Relaxed structures from a DFT study of gaseous GeClI2; name: chlorodiiodogermyl radical

They can include metastable forms and fragments. An ion may have rearranged or come apart. Learned potentials proposed many of the starting structures.

The neutral form of GeClI2 (1 Cl, 1 Ge and 2 I atoms, doublet), relaxed in ωB97X-D3(BJ):
4
pbc="F F F"
Ge -0.221 -0.57 -0.004
Cl -1.614 0.538 1.203
I -0.184 0.457 -2.271
I 2.019 -0.425 1.072

The cation of GeClI2 (1 Cl, 1 Ge and 2 I atoms, charge +1, singlet), relaxed in ωB97X-D3(BJ):
4
pbc="F F F"
Ge 0.012 -0.038 0.005
Cl 0.603 -1.994 0.283
I 1.1 1.644 1.287
I -1.715 0.388 -1.575

The anion of GeClI2 (1 Cl, 1 Ge and 2 I atoms, charge -1, singlet), relaxed in ωB97X-D3(BJ):
4
pbc="F F F"
Ge 0.539 0.235 -0.738
Cl -0.952 1.825 -0.099
I -1.15 -1.806 -0.817
I 1.564 -0.254 1.655
